Relaxed structures from a DFT study of H at the Σ7 (321)[-111] symmetric tilt grain boundary in bcc Mo

They can include metastable forms and reference structures, such as a clean host or a free molecule. Learned potentials proposed many of the starting structures, and made any amorphous part.

A slab (HMo150), relaxed in r2SCAN with the first 20 atoms held:
151
Lattice="7.2764 6.8065 0 -6.3669 6.8065 0 0 0 37.22" pbc="T T F"
Mo 0.014 1.483 17.141
Mo -3.624 8.29 17.141
Mo -0.895 8.29 17.141
Mo 1.833 8.29 17.141
Mo 4.562 8.29 17.141
Mo -2.746 5.765 18.059
Mo -0.018 5.765 18.059
Mo 2.711 5.765 18.059
Mo 5.44 5.765 18.059
Mo 1.801 12.571 18.059
Mo -0.871 1.008 19.441
Mo -4.51 7.814 19.441
Mo -1.781 7.814 19.441
Mo 0.948 7.814 19.441
Mo 3.676 7.814 19.441
Mo -1.858 3.556 19.504
Mo 0.871 3.555 19.504
Mo 3.599 3.556 19.504
Mo -0.039 10.362 19.504
Mo 2.69 10.362 19.504
Mo -2.733 5.775 6.503
Mo -0.005 5.775 6.503
Mo 2.724 5.775 6.503
Mo 5.453 5.775 6.503
Mo 1.814 12.581 6.503
Mo -1.851 3.375 7.245
Mo 0.877 3.375 7.245
Mo 3.606 3.375 7.245
Mo -0.032 10.182 7.245
Mo 2.696 10.182 7.245
Mo -4.536 7.758 7.955
Mo -1.807 7.758 7.955
Mo 0.922 7.758 7.955
Mo 3.65 7.758 7.955
Mo 6.379 7.758 7.955
Mo -3.599 5.329 8.82
Mo -0.871 5.329 8.82
Mo 1.858 5.329 8.82
Mo 4.587 5.329 8.82
Mo 0.948 12.135 8.82
Mo -2.686 2.898 9.653
Mo 0.043 2.898 9.653
Mo 2.771 2.898 9.653
Mo -0.867 9.704 9.653
Mo 1.862 9.704 9.653
Mo -5.422 7.271 10.501
Mo -2.694 7.271 10.501
Mo 0.035 7.271 10.501
Mo 2.763 7.271 10.501
Mo 5.492 7.271 10.501
Mo -1.806 4.832 11.369
Mo 0.923 4.832 11.369
Mo 3.651 4.832 11.369
Mo 0.013 11.639 11.369
Mo 2.742 11.639 11.369
Mo -0.898 2.403 12.2
Mo 1.831 2.402 12.2
Mo -1.807 9.209 12.2
Mo 0.922 9.209 12.2
Mo 3.65 9.209 12.2
Mo -3.629 6.78 13.039
Mo -0.901 6.78 13.039
Mo 1.828 6.78 13.039
Mo 4.557 6.78 13.039
Mo 0.919 13.586 13.039
Mo -2.713 4.348 13.891
Mo 0.015 4.348 13.891
Mo 2.744 4.348 13.891
Mo -0.894 11.154 13.891
Mo 1.835 11.154 13.891
Mo 0.921 1.928 14.705
Mo -2.718 8.734 14.705
Mo 0.011 8.734 14.705
Mo 2.74 8.734 14.705
Mo 5.468 8.734 14.705
Mo -4.545 6.285 15.542
Mo -1.817 6.285 15.542
Mo 0.912 6.285 15.543
Mo 3.641 6.285 15.542
Mo 6.369 6.285 15.542
Mo -0.895 3.864 16.474
Mo 1.834 3.864 16.474
Mo -1.804 10.671 16.473
Mo 0.925 10.671 16.473
Mo 3.653 10.671 16.474
Mo -2.749 5.811 20.866
Mo -0.02 5.812 20.867
Mo 2.709 5.812 20.866
Mo 5.437 5.811 20.866
Mo 1.798 12.617 20.867
Mo 0.006 1.534 21.753
Mo -3.632 8.339 21.752
Mo -0.904 8.34 21.751
Mo 1.825 8.34 21.751
Mo 4.554 8.339 21.752
Mo -3.627 3.909 22.441
Mo -0.899 3.909 22.441
Mo 1.829 3.908 22.44
Mo -1.808 10.715 22.439
Mo 0.921 10.716 22.439
Mo -4.56 6.334 23.367
Mo -1.832 6.335 23.365
Mo 0.897 6.335 23.364
Mo 3.626 6.334 23.364
Mo 6.356 6.335 23.367
Mo -1.828 1.976 24.191
Mo 0.899 1.974 24.193
Mo -2.739 8.78 24.191
Mo -0.009 8.78 24.188
Mo 2.72 8.781 24.19
Mo -2.732 4.389 25.007
Mo -0.002 4.389 25.009
Mo 2.725 4.39 25.006
Mo -0.911 11.195 25.004
Mo 1.815 11.195 25.007
Mo -0.004 0.015 25.861
Mo -3.644 6.822 25.861
Mo -0.914 6.821 25.855
Mo 1.814 6.823 25.857
Mo 4.545 6.823 25.86
Mo -0.892 2.46 26.731
Mo 1.834 2.456 26.725
Mo -1.804 9.264 26.718
Mo 0.925 9.265 26.72
Mo 3.656 9.265 26.724
Mo -4.521 4.883 27.572
Mo -1.791 4.879 27.568
Mo 0.935 4.883 27.569
Mo 3.664 4.881 27.559
Mo 0.026 11.692 27.568
Mo -5.441 7.321 28.412
Mo -2.703 7.313 28.396
Mo 0.02 7.322 28.402
Mo 2.745 7.315 28.398
Mo 5.464 7.311 28.4
Mo -2.734 2.929 29.271
Mo 2.739 2.94 29.258
Mo -0.004 2.957 29.307
Mo 1.81 9.746 29.267
Mo -0.911 9.751 29.265
Mo -3.675 5.361 29.976
Mo -0.96 5.371 29.972
Mo 1.772 5.377 29.965
Mo 4.492 5.363 29.973
Mo 0.85 12.178 29.978
Mo 6.304 7.738 30.742
Mo -4.551 7.777 30.712
Mo -1.851 7.758 30.719
Mo 0.883 7.767 30.716
Mo 3.62 7.758 30.721
H 0.357 2.193 31.267

A slab (HMo150), relaxed in r2SCAN with the first 20 atoms held:
151
Lattice="7.2764 6.8065 0 -6.3669 6.8065 0 0 0 37.22" pbc="T T F"
Mo 0.014 1.483 17.141
Mo -3.624 8.29 17.141
Mo -0.895 8.29 17.141
Mo 1.833 8.29 17.141
Mo 4.562 8.29 17.141
Mo -2.746 5.765 18.059
Mo -0.018 5.765 18.059
Mo 2.711 5.765 18.059
Mo 5.44 5.765 18.059
Mo 1.801 12.571 18.059
Mo -0.871 1.008 19.441
Mo -4.51 7.814 19.441
Mo -1.781 7.814 19.441
Mo 0.948 7.814 19.441
Mo 3.676 7.814 19.441
Mo -1.858 3.556 19.504
Mo 0.871 3.555 19.504
Mo 3.599 3.556 19.504
Mo -0.039 10.362 19.504
Mo 2.69 10.362 19.504
H -0.421 3.831 5.891
Mo -2.779 5.802 6.496
Mo -0.026 5.773 6.506
Mo 2.711 5.788 6.513
Mo 5.453 5.78 6.51
Mo 1.812 12.586 6.495
Mo -1.86 3.367 7.211
Mo 0.887 3.363 7.229
Mo 3.607 3.382 7.24
Mo -0.032 10.189 7.242
Mo 2.705 10.191 7.242
Mo -4.53 7.758 7.958
Mo -1.805 7.77 7.952
Mo 0.922 7.783 7.957
Mo 3.647 7.768 7.957
Mo 6.376 7.751 7.968
Mo -3.602 5.33 8.819
Mo -0.874 5.332 8.815
Mo 1.856 5.327 8.818
Mo 4.584 5.329 8.822
Mo 0.947 12.136 8.823
Mo -2.694 2.9 9.658
Mo 0.041 2.896 9.651
Mo 2.771 2.9 9.656
Mo -0.87 9.709 9.655
Mo 1.86 9.707 9.657
Mo -5.422 7.273 10.504
Mo -2.694 7.272 10.502
Mo 0.032 7.273 10.5
Mo 2.76 7.273 10.5
Mo 5.487 7.273 10.499
Mo -1.809 4.832 11.368
Mo 0.918 4.832 11.366
Mo 3.649 4.836 11.37
Mo 0.013 11.641 11.37
Mo 2.741 11.64 11.37
Mo -0.898 2.403 12.199
Mo 1.831 2.405 12.2
Mo -1.807 9.21 12.201
Mo 0.921 9.21 12.2
Mo 3.649 9.211 12.198
Mo -3.629 6.782 13.04
Mo -0.901 6.78 13.039
Mo 1.826 6.781 13.038
Mo 4.555 6.782 13.039
Mo 0.917 13.589 13.038
Mo -2.714 4.349 13.891
Mo 0.014 4.349 13.89
Mo 2.742 4.349 13.891
Mo -0.895 11.155 13.892
Mo 1.834 11.155 13.891
Mo 0.919 1.929 14.704
Mo -2.718 8.735 14.705
Mo 0.011 8.735 14.705
Mo 2.739 8.735 14.706
Mo 5.468 8.735 14.704
Mo -4.546 6.286 15.542
Mo -1.817 6.286 15.542
Mo 0.912 6.286 15.542
Mo 3.64 6.285 15.542
Mo 6.369 6.285 15.543
Mo -0.895 3.864 16.474
Mo 1.833 3.864 16.472
Mo -1.805 10.671 16.473
Mo 0.924 10.671 16.474
Mo 3.653 10.671 16.474
Mo -2.749 5.81 20.866
Mo -0.021 5.809 20.866
Mo 2.708 5.809 20.866
Mo 5.436 5.81 20.866
Mo 1.798 12.616 20.867
Mo 0.005 1.53 21.752
Mo -3.633 8.337 21.752
Mo -0.904 8.337 21.752
Mo 1.824 8.337 21.752
Mo 4.553 8.337 21.752
Mo -3.629 3.906 22.439
Mo -0.9 3.906 22.439
Mo 1.829 3.906 22.439
Mo -1.809 10.712 22.439
Mo 0.919 10.712 22.439
Mo -4.562 6.331 23.366
Mo -1.833 6.331 23.366
Mo 0.895 6.331 23.366
Mo 3.624 6.331 23.366
Mo 6.352 6.331 23.366
Mo -1.831 1.97 24.19
Mo 0.898 1.97 24.19
Mo -2.74 8.776 24.19
Mo -0.012 8.776 24.19
Mo 2.717 8.776 24.19
Mo -2.734 4.384 25.005
Mo -0.005 4.384 25.005
Mo 2.723 4.384 25.005
Mo -0.915 11.191 25.005
Mo 1.814 11.191 25.005
Mo -0.008 0.01 25.859
Mo -3.646 6.816 25.859
Mo -0.917 6.816 25.859
Mo 1.811 6.816 25.859
Mo 4.54 6.816 25.859
Mo -0.896 2.452 26.721
Mo 1.833 2.452 26.721
Mo -1.806 9.258 26.721
Mo 0.923 9.258 26.721
Mo 3.652 9.258 26.721
Mo -4.525 4.877 27.567
Mo -1.796 4.877 27.567
Mo 0.932 4.877 27.567
Mo 3.661 4.877 27.567
Mo 0.023 11.684 27.567
Mo -5.441 7.312 28.402
Mo -2.712 7.312 28.402
Mo 0.016 7.312 28.402
Mo 2.745 7.312 28.402
Mo 5.474 7.312 28.402
Mo -2.736 2.932 29.27
Mo -0.007 2.932 29.27
Mo 2.722 2.932 29.27
Mo -0.917 9.738 29.27
Mo 1.812 9.738 29.27
Mo -3.696 5.357 29.974
Mo -0.967 5.357 29.974
Mo 1.761 5.357 29.974
Mo 4.49 5.357 29.974
Mo 0.852 12.163 29.974
Mo -4.577 7.755 30.718
Mo -1.849 7.755 30.718
Mo 0.88 7.755 30.718
Mo 3.609 7.755 30.718
Mo 6.337 7.755 30.718
